Relaxed crystal structures

BaSn2O5 (Pnma), relaxed in HSE06:
{"group": "Pnma", "cell": {"a": 10.344, "b": 4.078, "c": 11.332}, "sites": [["Ba", "4c", 0.0402, 0.25, 0.1465], ["Sn", "4c", 0.1046, 0.25, 0.5737], ["Sn", "4c", 0.2846, 0.25, 0.8647], ["O", "4c", 0.1107, 0.25, 0.9294], ["O", "4c", 0.1911, 0.25, 0.4091], ["O", "4c", 0.2531, 0.25, 0.6848], ["O", "4c", 0.4076, 0.25, 0.0322], ["O", "4c", 0.4695, 0.25, 0.8035]]}
